Relaxed structures from a DFT study of these cases:
- Sb in place of one Mo atom in the top plane of the Mo(110) surface
- Sb in place of one Mo atom 2.1 Å below the Mo(110) surface
- Sb in place of one Mo atom 4.4 Å below the Mo(110) surface

They can include metastable forms, forms that only their symmetry keeps from distorting, and reference structures, such as a clean host or a free molecule. Many lattices were held, and may come from another functional. Learned potentials proposed many of the starting structures, and made any amorphous part.

A slab (47 Mo and 1 Sb atoms), relaxed in rev-vdW-DF2 with the first 16 atoms held:
48
Lattice="7.7127 0 0 -2.5709 7.2716 0 0 0 24.6" pbc="T T F"
Mo 0 0 5.5
Mo 2.571 0.909 5.5
Mo 5.142 1.818 5.5
Mo 0 2.727 5.5
Mo 2.571 3.636 5.5
Mo 5.142 4.545 5.5
Mo 0 5.454 5.5
Mo 2.571 6.363 5.5
Mo 3.856 0 7.727
Mo 6.427 0.909 7.727
Mo 1.286 1.818 7.727
Mo 3.856 2.727 7.727
Mo -1.286 3.636 7.727
Mo 1.286 4.545 7.727
Mo 3.856 5.454 7.727
Mo -1.286 6.363 7.727
Mo 2.569 0.911 9.947
Mo 0.002 2.725 9.947
Mo 5.142 1.818 9.966
Mo 2.571 3.637 9.959
Mo 5.14 4.546 9.956
Mo 0 5.454 9.966
Mo 2.573 6.361 9.956
Mo 5.141 7.271 9.959
Mo 6.429 0.911 12.181
Mo 1.285 1.818 12.191
Mo 3.855 2.725 12.181
Mo 6.42 3.641 12.191
Mo 1.284 4.543 12.181
Mo 3.856 5.454 12.189
Mo -1.284 6.364 12.181
Mo 1.293 7.266 12.191
Mo 2.574 0.907 14.409
Mo 5.142 1.817 14.43
Mo -0.003 2.729 14.409
Mo 2.578 3.646 14.427
Mo 5.146 4.541 14.422
Mo 0 5.453 14.43
Mo 2.566 6.366 14.421
Mo 5.134 7.261 14.427
Mo 6.474 0.987 16.533
Mo 3.809 2.647 16.533
Mo 1.226 4.474 16.533
Mo -1.227 6.433 16.533
Mo 1.285 1.818 16.574
Mo 6.421 3.639 16.58
Mo 1.291 7.267 16.58
Sb 3.856 5.453 17.092

A slab (47 Mo and 1 Sb atoms), relaxed in rev-vdW-DF2 with the first 16 atoms held:
48
Lattice="7.7127 0 0 -2.5709 7.2716 0 0 0 24.6" pbc="T T F"
Mo 0 0 5.5
Mo 2.571 0.909 5.5
Mo 5.142 1.818 5.5
Mo 0 2.727 5.5
Mo 2.571 3.636 5.5
Mo 5.142 4.545 5.5
Mo 0 5.454 5.5
Mo 2.571 6.363 5.5
Mo 3.856 0 7.727
Mo 6.427 0.909 7.727
Mo 1.286 1.818 7.727
Mo 3.856 2.727 7.727
Mo -1.286 3.636 7.727
Mo 1.286 4.545 7.727
Mo 3.856 5.454 7.727
Mo -1.286 6.363 7.727
Mo 2.571 0.909 9.948
Mo 5.145 1.82 9.955
Mo -0.002 2.728 9.958
Mo 2.572 3.64 9.955
Mo 5.142 4.545 9.977
Mo -0.001 5.45 9.955
Mo 2.573 6.362 9.958
Mo 5.138 7.269 9.955
Mo 1.257 1.838 12.144
Mo 1.314 7.252 12.144
Mo 6.427 0.909 12.19
Mo 3.864 2.738 12.197
Mo 6.422 3.64 12.18
Mo 1.286 4.545 12.19
Mo 3.862 5.45 12.18
Mo -1.293 6.351 12.197
Sb 2.571 0.909 14.431
Mo 5.142 4.545 14.447
Mo 5.201 1.861 14.454
Mo -0.001 2.728 14.456
Mo 2.592 3.705 14.454
Mo -0.02 5.384 14.454
Mo 2.572 6.362 14.456
Mo 5.083 7.229 14.454
Mo 3.885 2.767 16.548
Mo -1.314 6.323 16.548
Mo 6.428 0.909 16.595
Mo 1.197 1.881 16.628
Mo 1.286 4.545 16.595
Mo 1.374 7.209 16.628
Mo 6.402 3.654 16.676
Mo 3.882 5.436 16.676

A slab (47 Mo and 1 Sb atoms), relaxed in rev-vdW-DF2 with the first 16 atoms held:
48
Lattice="7.7127 0 0 -2.5709 7.2716 0 0 0 24.6" pbc="T T F"
Mo 0 0 5.5
Mo 2.571 0.909 5.5
Mo 5.142 1.818 5.5
Mo 0 2.727 5.5
Mo 2.571 3.636 5.5
Mo 5.142 4.545 5.5
Mo 0 5.454 5.5
Mo 2.571 6.363 5.5
Mo 3.856 0 7.727
Mo 6.427 0.909 7.727
Mo 1.286 1.818 7.727
Mo 3.856 2.727 7.727
Mo -1.286 3.636 7.727
Mo 1.286 4.545 7.727
Mo 3.856 5.454 7.727
Mo -1.286 6.363 7.727
Mo 2.535 0.934 9.915
Mo 2.607 6.337 9.915
Mo 0 0 9.968
Mo 5.145 1.822 9.969
Mo -0.006 2.731 9.955
Mo 2.571 3.636 9.968
Mo 5.148 4.54 9.955
Mo -0.003 5.449 9.969
Sb 3.856 0 12.181
Mo 6.481 0.943 12.205
Mo 1.283 1.819 12.218
Mo 3.87 2.789 12.206
Mo -1.286 3.636 12.208
Mo 1.271 4.483 12.205
Mo 3.858 5.452 12.217
Mo -1.34 6.329 12.206
Mo 0 0 14.474
Mo 2.547 0.926 14.51
Mo 5.143 1.819 14.463
Mo -0.005 2.73 14.471
Mo 2.571 3.636 14.474
Mo 5.147 4.542 14.471
Mo -0.001 5.452 14.463
Mo 2.594 6.346 14.509
Mo 3.854 0.002 16.629
Mo 6.42 0.9 16.603
Mo 1.29 1.815 16.603
Mo 3.845 2.721 16.603
Mo 6.426 3.638 16.557
Mo 1.292 4.554 16.603
Mo 3.848 5.46 16.604
Mo -1.283 6.375 16.604
